Relaxed structures: Pnnm NiSb2(110) on Pmc21 InGaN2(010) [wurtzite (10-10)]

3 cells of NiSb2(110) on 5 of InGaN2(010), with [1-11] along [201]; the film is strained by +1.8% and −4.9% in the plane and +1.2% along its normal. The learned potential PET-MAD placed the film on the substrate, for up to three pairs of terminations. DFT then relaxed up to 6 Å on each side of the interface, with the rest of the substrate held and the rest of the film rigid, and the same atoms of each slab alone.

The strained slab of Pnnm NiSb2(110) alone (18 Ni and 36 Sb atoms), relaxed in r2SCAN+rVV10:
54
Lattice="-6.6822 5.4497 0 -3.3411 -10.8993 0 0 0 24" pbc="T T F"
Sb -9.196 -6.119 6.505
Sb -5.855 -4.302 6.506
Sb -2.513 -2.486 6.505
Ni -6.819 -6.563 7.19
Ni -3.478 -4.747 7.19
Ni -6.819 2.52 7.19
Ni -3.389 -9.376 7.271
Ni -6.73 -2.11 7.271
Ni -3.389 -0.294 7.271
Sb -4.378 -7.099 7.42
Sb -7.719 0.167 7.42
Sb -4.378 1.984 7.42
Sb -8.325 -3.122 8.78
Sb -4.984 -1.306 8.78
Sb -1.643 0.511 8.78
Sb -7.244 -5.674 9.425
Sb -3.903 -3.858 9.425
Sb -7.244 3.409 9.425
Sb -4.459 -7.144 10.357
Sb -7.8 0.122 10.357
Sb -4.459 1.939 10.357
Ni -5.432 -4.933 11.117
Ni -2.091 -3.117 11.117
Ni -8.766 -2.182 11.098
Ni -5.425 -0.365 11.098
Ni -2.084 1.451 11.098
Ni -5.432 4.15 11.117
Sb -9.725 -4.497 11.686
Sb -6.384 -2.68 11.686
Sb -3.043 -0.864 11.686
Sb -6.956 -6.022 12.797
Sb -3.615 -4.205 12.797
Sb -6.956 3.061 12.797
Sb -5.852 -8.537 13.476
Sb -2.51 -6.72 13.476
Sb -5.852 0.546 13.476
Sb -9.724 -4.658 14.591
Sb -6.383 -2.842 14.591
Sb -3.042 -1.025 14.591
Ni -4.027 -7.88 15.118
Ni -7.33 -5.137 15.069
Ni -3.989 -3.32 15.069
Ni -0.647 -1.504 15.069
Ni -7.368 -0.614 15.118
Ni -4.027 1.203 15.118
Sb -4.968 -5.548 15.979
Sb -1.627 -3.731 15.979
Sb -4.968 3.535 15.979
Sb -5.518 -9.087 16.814
Sb -8.859 -1.821 16.814
Sb -5.518 -0.004 16.814
Sb -7.589 -4.5 17.48
Sb -4.248 -2.683 17.48
Sb -0.907 -0.866 17.48

The interface (40 Ga, 40 In, 80 N, 18 Ni and 36 Sb atoms), relaxed in r2SCAN+rVV10:
214
Lattice="-6.6822 5.4497 0 -3.3411 -10.8993 0 0 0 48" pbc="T T F"
N -6.681 -7.681 6.893
N -3.34 -7.681 6.893
N -6.681 -2.232 6.893
N -3.34 -2.232 6.893
N -6.681 3.218 6.893
In -6.683 -5.652 7.118
In -3.342 -5.652 7.118
In -6.683 -0.203 7.118
In -3.342 -0.203 7.118
In -6.683 5.247 7.118
Ga -5.01 -8.185 7.731
Ga -8.351 -2.736 7.731
Ga -5.01 -2.736 7.731
Ga -1.669 -2.736 7.731
Ga -5.01 2.714 7.731
N -8.354 -4.673 7.933
N -5.013 -4.673 7.933
N -1.672 -4.673 7.933
N -5.013 0.776 7.933
N -1.672 0.776 7.933
N -5.012 -7.396 9.584
N -8.353 -1.946 9.584
N -5.012 -1.946 9.584
N -1.671 -1.946 9.584
N -5.012 3.503 9.584
Ga -8.353 -5.466 9.756
Ga -5.011 -5.466 9.756
Ga -8.353 -0.017 9.756
Ga -5.011 -0.017 9.756
Ga -1.67 -0.017 9.756
N -3.341 -10.333 10.608
N -6.682 -4.883 10.608
N -3.341 -4.883 10.608
N -6.682 0.567 10.608
N -3.341 0.566 10.608
In -6.682 -8.159 10.654
In -3.341 -8.159 10.654
In -6.682 -2.709 10.654
In -3.341 -2.709 10.654
In -6.682 2.741 10.654
In -6.682 -5.451 12.69
In -3.341 -5.451 12.69
In -6.682 -0.001 12.69
In -3.341 -0.001 12.69
In 0 -0.001 12.69
N -6.682 -7.621 12.756
N -3.341 -7.621 12.756
N -6.682 -2.172 12.756
N -3.341 -2.172 12.756
N -6.682 3.278 12.756
Ga -5.012 -8.182 13.665
Ga -8.353 -2.732 13.665
Ga -5.012 -2.732 13.665
Ga -1.671 -2.732 13.665
Ga -5.012 2.717 13.665
N -8.353 -4.676 13.764
N -5.012 -4.676 13.764
N -1.671 -4.676 13.764
N -5.012 0.774 13.764
N -1.671 0.774 13.764
N -5.012 -7.401 15.441
N -8.353 -1.951 15.441
N -5.012 -1.951 15.441
N -1.671 -1.951 15.441
N -5.012 3.499 15.441
Ga -8.353 -5.457 15.54
Ga -5.012 -5.457 15.54
Ga -8.353 -0.008 15.54
Ga -5.012 -0.008 15.54
Ga -1.671 -0.007 15.54
N -3.341 -10.346 16.449
N -6.682 -4.896 16.449
N -3.341 -4.896 16.449
N -6.682 0.553 16.449
N -3.341 0.553 16.449
In -3.341 -8.176 16.515
In -6.682 -2.726 16.515
In -3.341 -2.726 16.515
In -6.682 2.724 16.515
In -3.341 2.724 16.515
In -6.682 -5.451 18.538
In -3.341 -5.451 18.538
In -6.682 -0.001 18.538
In -3.341 -0.001 18.538
In 0 -0.001 18.538
N -6.682 -7.621 18.604
N -3.341 -7.621 18.604
N -6.682 -2.172 18.604
N -3.341 -2.172 18.604
N -6.682 3.278 18.604
Ga -5.012 -8.182 19.513
Ga -8.353 -2.732 19.513
Ga -5.012 -2.732 19.513
Ga -1.671 -2.732 19.513
Ga -5.012 2.717 19.513
N -8.353 -4.676 19.612
N -5.012 -4.676 19.612
N -1.671 -4.676 19.612
N -5.012 0.774 19.612
N -1.671 0.774 19.612
N -5.012 -7.401 21.29
N -8.353 -1.951 21.29
N -5.012 -1.951 21.29
N -1.671 -1.951 21.29
N -5.012 3.499 21.29
Ga -8.353 -5.457 21.389
Ga -5.012 -5.457 21.389
Ga -8.353 -0.008 21.389
Ga -5.012 -0.008 21.389
Ga -1.671 -0.007 21.389
N -3.341 -10.346 22.297
N -6.682 -4.896 22.297
N -3.341 -4.896 22.297
N -6.682 0.553 22.297
N -3.341 0.553 22.297
In -3.341 -8.176 22.363
In -6.682 -2.726 22.363
In -3.341 -2.726 22.363
In -6.682 2.724 22.363
In -3.341 2.724 22.363
N -6.697 -7.612 24.436
N -3.303 -7.611 24.445
In -9.983 -5.472 24.355
In -6.653 -5.446 24.38
In -3.328 -5.441 24.394
In -6.713 -0.024 24.361
In -3.36 -0.01 24.386
N -6.664 -2.19 24.458
N -3.376 -2.179 24.479
N -6.714 3.272 24.463
Ga -4.999 -8.17 25.293
N -1.637 0.799 25.339
Ga -5.03 2.731 25.343
Ga -8.315 -2.751 25.373
Ga -1.72 -2.737 25.397
N -5.06 0.795 25.404
N -8.327 -4.699 25.462
N -4.999 -4.673 25.484
N -1.658 -4.681 25.49
Ga -5.023 -2.726 25.463
N -5.048 -7.437 27.058
N -8.29 -1.997 27.141
N -1.707 -1.904 27.137
Ga -1.601 0.038 27.084
Ga -8.305 -5.48 27.221
Ga -4.973 -5.477 27.225
N -5.146 -1.915 27.227
Ga -8.335 -0.058 27.242
Ga -5.122 0.033 27.161
N -5.005 3.461 27.158
N -3.333 0.412 27.908
N -3.289 -10.3 28.093
In -3.346 -8.074 28.18
N -3.298 -5.183 28.171
N -6.644 -4.885 28.189
N -6.707 0.573 28.243
In -3.312 2.548 28.18
In -6.749 2.718 28.19
In -6.749 -2.683 28.508
In -3.426 -1.714 28.54
Sb -3.175 -4.111 29.879
Sb -6.378 -6.005 29.957
Sb -0.152 -0.458 29.951
Sb -6.807 0.028 30.403
Sb -3.615 -7.463 30.881
Sb -3.731 1.751 30.988
Ni -7.766 -2.258 31.211
Ni -1.285 -3.458 31.494
Ni -4.639 -0.571 31.516
Ni -4.601 -9.731 31.616
Ni -8.079 -6.779 31.586
Ni -4.611 -5.181 31.578
Sb -5.511 -2.88 31.976
Sb -2.32 -1.205 32.016
Sb -8.741 -4.447 32.105
Sb -6.229 2.875 33.15
Sb -6.203 -6.237 33.254
Sb -2.793 -4.441 33.255
Sb -8.334 -1.505 33.741
Sb -5.076 -8.783 33.847
Sb -5.078 0.358 33.806
Sb -5.652 -2.99 34.876
Sb -2.328 -1.178 34.906
Sb -9.002 -4.79 34.988
Ni -3.265 -8.01 35.529
Ni -6.606 -5.286 35.527
Ni -3.265 -3.469 35.527
Ni -6.606 -0.744 35.529
Ni -3.265 1.073 35.529
Ni -6.606 3.797 35.527
Sb -4.229 -5.771 36.201
Sb -7.57 1.495 36.201
Sb -4.229 3.312 36.201
Sb -4.812 -9.103 37.215
Sb -8.153 -1.837 37.215
Sb -4.812 -0.02 37.215
Sb -7.051 -4.355 37.841
Sb -3.709 -2.538 37.841
Sb -0.368 -0.722 37.841
Sb -4.245 -5.852 39.126
Sb -7.587 1.414 39.126
Sb -4.245 3.231 39.126
Ni -5.18 -8.188 39.456
Ni -8.623 -5.422 39.459
Ni -5.282 -3.606 39.459
Ni -1.941 -1.789 39.459
Ni -8.521 -0.921 39.456
Ni -5.18 0.895 39.456
Sb -2.832 -8.602 40.373
Sb -6.173 -1.335 40.373
Sb -2.832 0.481 40.373
Sb -6.965 -4.467 41.151
Sb -3.624 -2.65 41.151
Sb -0.283 -0.834 41.151

The strained slab of Pnnm NiSb2(110) alone (18 Ni and 36 Sb atoms), relaxed in r2SCAN+rVV10:
54
Lattice="-6.6822 5.4497 0 -3.3411 -10.8993 0 0 0 25.6" pbc="T T F"
Sb -6.206 -6.126 7.178
Sb -2.865 -4.22 7.173
Sb -6.812 4.169 7.514
Sb -3.73 -7.585 7.911
Sb -7.119 -0.159 8.027
Sb -3.571 1.627 8.046
Ni -8.046 -2.393 8.844
Ni -4.78 -0.552 8.833
Ni -1.251 0.991 8.85
Ni -7.87 -7.039 8.878
Ni -4.518 -5.224 8.87
Ni -1.257 -3.286 8.919
Sb -5.608 -2.967 9.1
Sb -8.784 -4.74 9.309
Sb -2.462 -1.183 9.363
Sb -6.081 -6.282 10.527
Sb -2.782 -4.434 10.536
Sb -6.112 2.799 10.527
Sb -5.032 -8.875 11.074
Sb -8.394 -1.533 11.127
Sb -5.065 0.271 11.147
Sb -5.64 -3.029 12.093
Sb -8.98 -4.86 12.209
Sb -2.315 -1.218 12.244
Ni -3.249 -8.058 12.831
Ni -6.59 -5.333 12.829
Ni -3.248 -3.517 12.829
Ni -6.59 -0.791 12.831
Ni -3.249 1.025 12.831
Ni -6.59 3.749 12.829
Sb -4.213 -5.819 13.504
Sb -7.554 1.448 13.504
Sb -4.213 3.264 13.504
Sb -4.796 -9.151 14.517
Sb -8.137 -1.884 14.517
Sb -4.796 -0.068 14.517
Sb -7.034 -4.402 15.144
Sb -3.693 -2.586 15.144
Sb -0.352 -0.769 15.144
Sb -4.229 -5.9 16.429
Sb -7.57 1.367 16.429
Sb -4.229 3.183 16.429
Ni -5.164 -8.235 16.758
Ni -8.607 -5.47 16.762
Ni -5.266 -3.653 16.762
Ni -1.925 -1.837 16.762
Ni -8.505 -0.969 16.758
Ni -5.164 0.848 16.758
Sb -2.816 -8.649 17.676
Sb -6.157 -1.383 17.676
Sb -2.816 0.434 17.676
Sb -6.949 -4.514 18.453
Sb -3.608 -2.698 18.453
Sb -6.949 4.568 18.453

The interface (40 Ga, 40 In, 80 N, 18 Ni and 36 Sb atoms), relaxed in r2SCAN+rVV10:
214
Lattice="-6.6822 5.4497 0 -3.3411 -10.8993 0 0 0 48" pbc="T T F"
N -5.012 -7.389 6.915
N -8.353 -1.939 6.915
N -5.012 -1.939 6.915
N -1.671 -1.939 6.915
N -5.012 3.511 6.915
Ga -8.356 -5.623 7.281
Ga -5.015 -5.623 7.281
Ga -8.356 -0.173 7.281
Ga -5.015 -0.173 7.281
Ga -1.673 -0.173 7.281
N -3.344 -10.305 7.864
In -6.681 -8.155 7.862
In -3.34 -8.155 7.862
N -6.685 -4.855 7.864
N -3.344 -4.855 7.864
In -6.681 -2.706 7.862
In -3.34 -2.706 7.862
N -6.685 0.595 7.864
N -3.344 0.595 7.864
In -6.681 2.744 7.862
N -6.684 -7.638 10.026
N -3.343 -7.638 10.026
In -6.685 -5.479 10.016
In -3.344 -5.479 10.016
N -6.684 -2.188 10.026
N -3.343 -2.188 10.026
In -6.685 -0.029 10.016
In -3.344 -0.029 10.016
N -6.684 3.261 10.026
In -6.685 5.421 10.016
Ga -5.013 -8.171 10.928
Ga -8.354 -2.722 10.928
Ga -5.013 -2.722 10.928
Ga -1.671 -2.722 10.928
Ga -5.013 2.728 10.928
N -8.355 -4.67 11.038
N -5.014 -4.67 11.038
N -1.673 -4.67 11.038
N -5.014 0.78 11.038
N -1.673 0.78 11.038
N -5.012 -7.401 12.717
N -8.353 -1.951 12.717
N -5.012 -1.951 12.717
N -1.671 -1.951 12.717
N -5.012 3.499 12.717
Ga -8.353 -5.457 12.816
Ga -5.012 -5.457 12.816
Ga -8.353 -0.008 12.816
Ga -5.012 -0.008 12.816
Ga -1.671 -0.007 12.816
N -3.341 -10.346 13.725
N -6.682 -4.896 13.725
N -3.341 -4.896 13.725
N -6.682 0.553 13.725
N -3.341 0.553 13.725
In -3.341 -8.176 13.791
In -6.682 -2.726 13.791
In -3.341 -2.726 13.791
In -6.682 2.724 13.791
In -3.341 2.724 13.791
In -6.682 -5.451 15.814
In -3.341 -5.451 15.814
In -6.682 -0.001 15.814
In -3.341 -0.001 15.814
In 0 -0.001 15.814
N -6.682 -7.621 15.88
N -3.341 -7.621 15.88
N -6.682 -2.172 15.88
N -3.341 -2.172 15.88
N -6.682 3.278 15.88
Ga -5.012 -8.182 16.789
Ga -8.353 -2.732 16.789
Ga -5.012 -2.732 16.789
Ga -1.671 -2.732 16.789
Ga -5.012 2.717 16.789
N -8.353 -4.676 16.888
N -5.012 -4.676 16.888
N -1.671 -4.676 16.888
N -5.012 0.774 16.888
N -1.671 0.774 16.888
N -5.012 -7.401 18.566
N -8.353 -1.951 18.566
N -5.012 -1.951 18.566
N -1.671 -1.951 18.566
N -5.012 3.499 18.566
Ga -8.353 -5.457 18.664
Ga -5.012 -5.457 18.664
Ga -8.353 -0.008 18.664
Ga -5.012 -0.008 18.664
Ga -1.671 -0.007 18.664
N -3.341 -10.346 19.573
In -3.341 -8.176 19.639
N -6.682 -4.896 19.573
N -3.341 -4.896 19.573
In -6.682 -2.726 19.639
In -3.341 -2.726 19.639
N -6.682 0.553 19.573
N -3.341 0.553 19.573
In -6.682 2.724 19.639
In -3.341 2.724 19.639
N -6.682 -7.621 21.729
N -3.341 -7.621 21.729
In -6.682 -5.451 21.663
In -3.341 -5.451 21.663
N -6.682 -2.172 21.729
N -3.341 -2.172 21.729
In -6.682 -0.001 21.663
In -3.341 -0.001 21.663
In 0 -0.001 21.663
N -6.682 3.278 21.729
Ga -5.012 -8.182 22.638
Ga -8.353 -2.732 22.638
Ga -5.012 -2.732 22.638
Ga -1.671 -2.732 22.638
Ga -5.012 2.717 22.638
N -8.353 -4.676 22.736
N -5.012 -4.676 22.736
N -1.671 -4.676 22.736
N -5.012 0.774 22.736
N -1.671 0.774 22.736
N -5.026 -7.396 24.409
N -8.368 -1.949 24.401
N -4.992 -1.947 24.401
N -1.655 -1.946 24.404
N -5.016 3.494 24.418
Ga -8.333 -5.46 24.501
Ga -5.009 -5.454 24.531
Ga -1.678 -5.461 24.529
Ga -5.011 -0.006 24.516
Ga -1.672 -0.003 24.501
N -3.325 -10.328 25.35
N -6.677 -4.905 25.45
In -3.317 -2.763 25.441
In -6.68 -2.738 25.411
N -6.683 0.529 25.445
N -3.342 0.559 25.412
In -6.684 -8.171 25.492
In -3.361 -8.159 25.479
N -3.344 -4.922 25.471
In -6.688 2.681 25.466
In -6.61 5.352 27.373
N -3.269 -2.212 27.521
N -6.706 -2.136 27.481
In -3.312 -0.047 27.487
N -6.7 -7.573 27.594
N -3.376 -7.543 27.564
In -6.664 -5.411 27.598
In -3.356 -5.38 27.647
In -6.712 0.024 27.584
N -6.693 3.208 27.594
Ga -8.401 -2.774 28.268
Ga -5.016 -2.702 28.262
N -1.581 0.822 28.294
Ga -4.997 2.648 28.374
Ga -5.028 -8.116 28.516
N -8.411 -4.684 28.541
Ga -1.655 -2.78 28.648
N -4.966 0.769 28.563
N -5.042 -4.545 28.663
N -1.659 -4.751 28.753
Sb -1.119 0.594 30.315
Ni -8.415 -0.41 30.431
Ni -8.587 -5.088 30.518
Sb -4.22 -1.249 30.495
Ni -4.992 1.107 30.537
Ni -5.193 -3.695 30.581
Sb -7.566 -2.732 30.792
Ni -1.83 -1.736 30.847
Ni -5.184 -8.072 30.91
Sb -6.03 3.37 31.046
Sb -6.221 -5.918 31.144
Sb -2.836 -3.95 31.394
Sb -6.662 0.154 32.228
Sb -3.37 -7.139 32.315
Sb -3.396 1.75 32.463
Sb -8.962 -4.324 32.995
Sb -5.599 -2.526 33.005
Sb -2.241 -0.796 33.157
Sb -6.122 3.2 34.049
Sb -6.18 -5.904 34.075
Sb -2.823 -4.085 34.235
Ni -3.775 -6.38 34.729
Ni -7.123 -3.673 34.712
Ni -0.41 -0.028 34.734
Ni -7.091 0.893 34.672
Ni -3.78 -1.858 34.79
Ni -3.778 2.693 34.77
Sb -4.726 -8.686 35.327
Sb -8.067 -1.42 35.327
Sb -4.726 0.396 35.327
Sb -8.64 -4.761 36.438
Sb -5.298 -2.945 36.438
Sb -1.957 -1.128 36.438
Sb -7.535 -7.277 37.117
Sb -4.194 -5.46 37.117
Sb -7.535 1.806 37.117
Sb -4.725 -8.848 38.232
Sb -8.066 -1.581 38.232
Sb -4.725 0.235 38.232
Ni -9.013 -3.876 38.71
Ni -5.672 -2.06 38.71
Ni -2.331 -0.243 38.71
Ni -5.71 -6.62 38.759
Ni -2.369 -4.803 38.759
Ni -5.71 2.463 38.759
Sb -6.651 -4.287 39.62
Sb -3.31 -2.471 39.62
Sb -6.651 4.796 39.62
Sb -3.86 -6.01 40.455
Sb -7.201 1.256 40.455
Sb -3.86 3.073 40.455
Sb -9.272 -3.239 41.121
Sb -5.931 -1.423 41.121
Sb -2.59 0.394 41.121
